Relaxed structures from a DFT study of these cases:
- the reaction Hhfac → hfac* + H* (by O-H scission, opening one of the surface's Si-O bonds; Hhfac = hexafluoroacetylacetone (enol)) on methylated amorphous SiO2 (a model of SiOCH), with 2.8 Si-CH3 and 1.4 OH per nm²
- the reaction OH* + Hhfac → hfac* + H2O (Hhfac = hexafluoroacetylacetone (enol)) on methylated amorphous SiO2 (a model of SiOCH), with 2.8 Si-CH3 and 1.4 OH per nm²
- hexafluoroacetylacetone (enol) adsorbed on methylated amorphous SiO2 (a model of SiOCH), with 2.8 Si-CH3 and 1.4 OH per nm²

They can include metastable forms and reference structures, such as a clean host or a free molecule. Learned potentials proposed many of the starting structures, and made any amorphous part.

A slab (C9F6H20O57Si29), relaxed in r2SCAN+rVV10 with the first 34 atoms held:
121
Lattice="12.0481 0 0 -0.1842 12.0409 0 0 0 32.5" pbc="T T F"
H 6.495 8.504 6
H 1.397 2.37 6.221
H 5.891 4.253 6.189
H 11.44 11.547 6.236
O 0.269 11.59 6.618
O 0.771 2.226 6.933
O 8.161 3.645 7.092
H 10.634 4.226 7.212
Si 6.606 3.958 7.436
Si 6.571 8.685 7.449
Si 0.771 0.764 7.654
O 7.192 10.182 7.744
H 2.94 4.14 7.884
Si 9.444 3.98 8.027
O 5.941 2.668 8.148
O 7.549 7.546 8.092
O 5.076 8.57 8.086
O 2.237 0.405 8.21
O 6.488 5.182 8.481
O 9.145 0.083 8.704
O 11.695 0.874 8.784
O 9.067 5.368 8.81
O 3.884 10.753 8.875
O 9.703 2.679 8.951
Si 7.654 6.183 8.968
Si 7.948 10.878 9
Si 3.326 0.06 9.346
Si 10.2 1.178 9.301
Si 4.285 9.267 9.312
O 8.806 9.659 9.647
O 2.968 8.441 9.835
O 6.863 11.426 10.101
O 5.329 9.28 10.562
O 2.308 11.819 10.685
Si 3.002 4.299 9.332
O 2.997 5.893 9.48
O 4.473 1.162 9.661
Si 5.36 2.517 9.669
O 4.373 3.744 9.988
O 1.784 3.6 10.143
O 7.309 6.467 10.516
Si 2.841 7.028 10.589
O 6.53 2.628 10.809
O 10.329 1.095 10.904
Si 9.205 9.484 11.211
O 1.4 6.816 11.307
O 10.686 10.035 11.473
O 11.733 3.266 11.575
O 4.131 7.037 11.587
Si 1.308 3.326 11.674
O 9.019 7.974 11.723
Si 7.094 11.47 11.714
Si 10.461 2.346 11.923
O 9.035 3.165 11.856
Si 4.966 8.404 11.919
Si 7.575 2.419 12.034
Si 7.674 7.095 11.954
Si 2.012 0.306 12.128
O 7.932 0.852 12.069
O 8.19 10.365 12.097
O 1.989 1.933 12.182
O 0.32 11.847 12.345
O 6.408 7.971 12.517
O 1.72 4.593 12.622
O 5.866 11.256 12.74
Si 1.171 6.126 12.769
Si 11.446 10.607 12.774
O 3.972 9.259 12.864
O 8.002 5.967 13.036
O 0.278 9.361 13.289
O 2.739 11.636 13.268
O 10.712 1.812 13.416
O 11.72 6.108 13.392
O 7.074 2.766 13.537
H 9.226 3.904 13.766
O 1.943 7.184 13.751
O 10.41 11.241 13.881
Si 3.353 10.289 13.954
Si 1.139 8.483 14.354
Si 5.966 11.24 14.406
Si 10.267 0.687 14.464
O 9.148 4.288 14.649
Si 8.497 5.789 14.581
F 3.871 2.507 14.674
H 7.056 9.105 14.701
H 8.276 10.367 14.733
O 6.23 0.72 14.914
O 8.761 1.023 14.877
Si 7.352 1.88 14.913
O 1.082 2.499 14.88
O 9.71 6.825 14.943
O 2.259 9.52 14.883
O 4.527 10.722 14.95
Si 11.301 6.488 14.962
C 7.267 10.117 15.051
H 6.218 5.507 15.428
O 0.064 7.866 15.388
C 1.79 1.827 15.596
C 7.095 6.081 15.73
H 6.826 7.139 15.709
C 3.231 2.353 15.836
O 11.121 0.832 15.869
H 11.364 4.211 15.885
C 11.794 5.176 16.146
H 7.231 10.118 16.143
H 0.833 5.077 16.16
C 1.406 0.605 16.284
C 0.123 0.204 16.374
F 3.168 3.559 16.43
C 7.184 2.792 16.493
H 6.294 3.422 16.497
F 3.963 1.553 16.623
F 10.692 10.291 16.636
H 8.054 3.4 16.724
H 2.159 0.031 16.804
H 7.343 5.825 16.761
H 11.472 5.448 17.154
H 7.057 2.042 17.277
C 11.592 11.066 17.253
F 0.591 10.312 17.591
F 11.023 11.52 18.385

A slab (C9F6H20O57Si29), relaxed in r2SCAN+rVV10 with the first 34 atoms held:
121
Lattice="12.0481 0 0 -0.1842 12.0409 0 0 0 32.5" pbc="T T F"
H 6.495 8.504 6
H 1.397 2.37 6.221
H 5.891 4.253 6.189
H 11.44 11.547 6.236
O 0.269 11.59 6.618
O 0.771 2.226 6.933
O 8.161 3.645 7.092
H 10.634 4.226 7.212
Si 6.606 3.958 7.436
Si 6.571 8.685 7.449
Si 0.771 0.764 7.654
O 7.192 10.182 7.744
H 2.94 4.14 7.884
Si 9.444 3.98 8.027
O 5.941 2.668 8.148
O 7.549 7.546 8.092
O 5.076 8.57 8.086
O 2.237 0.405 8.21
O 6.488 5.182 8.481
O 9.145 0.083 8.704
O 11.695 0.874 8.784
O 9.067 5.368 8.81
O 3.884 10.753 8.875
O 9.703 2.679 8.951
Si 7.654 6.183 8.968
Si 7.948 10.878 9
Si 3.326 0.06 9.346
Si 10.2 1.178 9.301
Si 4.285 9.267 9.312
O 8.806 9.659 9.647
O 2.968 8.441 9.835
O 6.863 11.426 10.101
O 5.329 9.28 10.562
O 2.308 11.819 10.685
Si 3.002 4.299 9.332
O 2.998 5.893 9.479
O 4.473 1.163 9.661
Si 5.36 2.518 9.668
O 4.373 3.744 9.988
O 1.784 3.602 10.145
O 7.31 6.468 10.516
Si 2.842 7.028 10.588
O 6.531 2.63 10.807
O 10.328 1.093 10.904
Si 9.207 9.485 11.211
O 1.401 6.814 11.306
O 10.688 10.033 11.47
O 11.734 3.262 11.576
O 4.132 7.036 11.586
Si 1.309 3.325 11.675
O 9.019 7.975 11.724
Si 7.095 11.469 11.713
Si 10.461 2.344 11.924
O 9.035 3.164 11.857
Si 4.966 8.404 11.919
Si 7.574 2.42 12.033
Si 7.674 7.096 11.954
Si 2.014 0.306 12.129
O 7.928 0.853 12.069
O 8.193 10.367 12.096
O 1.994 1.934 12.182
O 0.321 11.847 12.345
O 6.408 7.972 12.517
O 1.716 4.592 12.626
O 5.867 11.251 12.739
Si 1.169 6.126 12.767
Si 11.447 10.606 12.772
O 3.969 9.257 12.863
O 8.001 5.968 13.037
O 0.279 9.361 13.288
O 2.74 11.635 13.27
O 10.711 1.811 13.418
O 11.716 6.111 13.387
O 7.072 2.769 13.535
H 9.227 3.903 13.762
O 1.941 7.182 13.751
O 10.409 11.239 13.877
Si 3.352 10.286 13.955
Si 1.137 8.482 14.354
Si 5.964 11.239 14.405
Si 10.261 0.683 14.462
O 9.152 4.285 14.645
Si 8.497 5.784 14.581
H 7.042 9.105 14.735
H 8.273 10.356 14.715
F 3.874 2.591 14.825
O 6.219 0.724 14.905
O 8.752 1.018 14.868
Si 7.347 1.879 14.909
O 1.123 2.44 14.892
O 9.709 6.821 14.947
O 2.258 9.517 14.884
O 4.527 10.716 14.949
Si 11.3 6.487 14.959
C 7.268 10.123 15.055
H 6.217 5.497 15.422
O 0.06 7.866 15.387
C 1.798 1.769 15.64
C 7.093 6.069 15.73
H 6.824 7.127 15.717
O 11.11 0.826 15.87
H 11.38 4.202 15.864
C 3.224 2.296 15.952
H 0.843 5.077 16.145
C 11.803 5.169 16.133
H 7.251 10.151 16.148
C 1.382 0.551 16.318
C 0.09 0.174 16.386
C 7.185 2.784 16.492
H 6.283 3.396 16.512
F 10.6 10.297 16.636
F 3.965 1.432 16.659
F 3.123 3.429 16.675
H 8.046 3.408 16.712
H 7.339 5.805 16.759
H 1.931 12.005 16.849
H 11.48 5.43 17.144
H 7.085 2.03 17.277
C 11.527 11.038 17.255
F 0.505 10.25 17.578
F 10.978 11.497 18.395

A slab (C4H20O56Si29), relaxed in r2SCAN+rVV10 with the first 34 atoms held:
109
Lattice="12.0481 0 0 -0.1842 12.0409 0 0 0 32.5" pbc="T T F"
H 6.495 8.504 6
H 1.397 2.37 6.221
H 5.891 4.253 6.189
H 11.44 11.547 6.236
O 0.269 11.59 6.618
O 0.771 2.226 6.933
O 8.161 3.645 7.092
H 10.634 4.226 7.212
Si 6.606 3.958 7.436
Si 6.571 8.685 7.449
Si 0.771 0.764 7.654
O 7.192 10.182 7.744
H 2.94 4.14 7.884
Si 9.444 3.98 8.027
O 5.941 2.668 8.148
O 7.549 7.546 8.092
O 5.076 8.57 8.086
O 2.237 0.405 8.21
O 6.488 5.182 8.481
O 9.145 0.083 8.704
O 11.695 0.874 8.784
O 9.067 5.368 8.81
O 3.884 10.753 8.875
O 9.703 2.679 8.951
Si 7.654 6.183 8.968
Si 7.948 10.878 9
Si 3.326 0.06 9.346
Si 10.2 1.178 9.301
Si 4.285 9.267 9.312
O 8.806 9.659 9.647
O 2.968 8.441 9.835
O 6.863 11.426 10.101
O 5.329 9.28 10.562
O 2.308 11.819 10.685
Si 3.014 4.297 9.332
O 3.008 5.892 9.472
O 4.473 1.164 9.663
Si 5.367 2.515 9.671
O 4.383 3.745 9.99
O 1.801 3.595 10.151
O 7.306 6.465 10.516
Si 2.848 7.024 10.582
O 6.538 2.628 10.81
O 10.325 1.085 10.903
Si 9.202 9.481 11.211
O 1.408 6.795 11.296
O 11.728 3.256 11.55
O 10.682 10.028 11.471
O 4.136 7.033 11.583
Si 1.299 3.315 11.669
O 9.019 7.969 11.72
Si 7.093 11.466 11.715
Si 10.469 2.326 11.933
O 9.044 3.151 11.877
Si 4.968 8.402 11.919
Si 7.578 2.412 12.039
Si 7.674 7.092 11.952
Si 2.008 0.296 12.131
O 7.932 0.846 12.064
O 8.182 10.355 12.097
O 1.968 1.929 12.217
O 0.319 11.831 12.333
O 6.409 7.968 12.517
O 1.69 4.575 12.643
O 5.864 11.262 12.744
Si 1.16 6.121 12.758
Si 11.441 10.598 12.774
O 3.972 9.25 12.867
O 8 5.963 13.034
O 0.284 9.348 13.271
O 2.737 11.622 13.264
O 10.766 1.798 13.418
O 11.701 6.125 13.363
O 7.072 2.76 13.54
H 9.213 3.892 13.734
O 1.935 7.17 13.747
O 10.42 11.226 13.888
Si 3.354 10.282 13.957
Si 1.136 8.478 14.344
Si 5.965 11.245 14.411
Si 10.315 0.684 14.502
O 9.175 4.28 14.618
Si 8.502 5.77 14.574
H 7.053 9.11 14.713
H 8.275 10.373 14.72
O 8.777 1.014 14.834
O 6.227 0.727 14.927
Si 7.378 1.866 14.911
Si 11.299 6.484 14.942
O 2.256 9.51 14.88
O 4.53 10.714 14.949
O 9.708 6.81 14.954
C 7.27 10.125 15.051
H 6.237 5.443 15.436
O 0.056 7.864 15.378
C 7.099 6.044 15.726
H 6.804 7.095 15.689
H 11.4 4.184 15.821
O 11.145 0.858 15.881
H 11.955 0.359 15.996
H 0.876 5.061 16.059
C 11.835 5.147 16.083
H 7.244 10.136 16.143
C 7.24 2.768 16.5
H 6.318 3.345 16.555
H 8.087 3.42 16.693
H 7.357 5.81 16.759
H 11.551 5.391 17.109
H 7.199 2.008 17.284
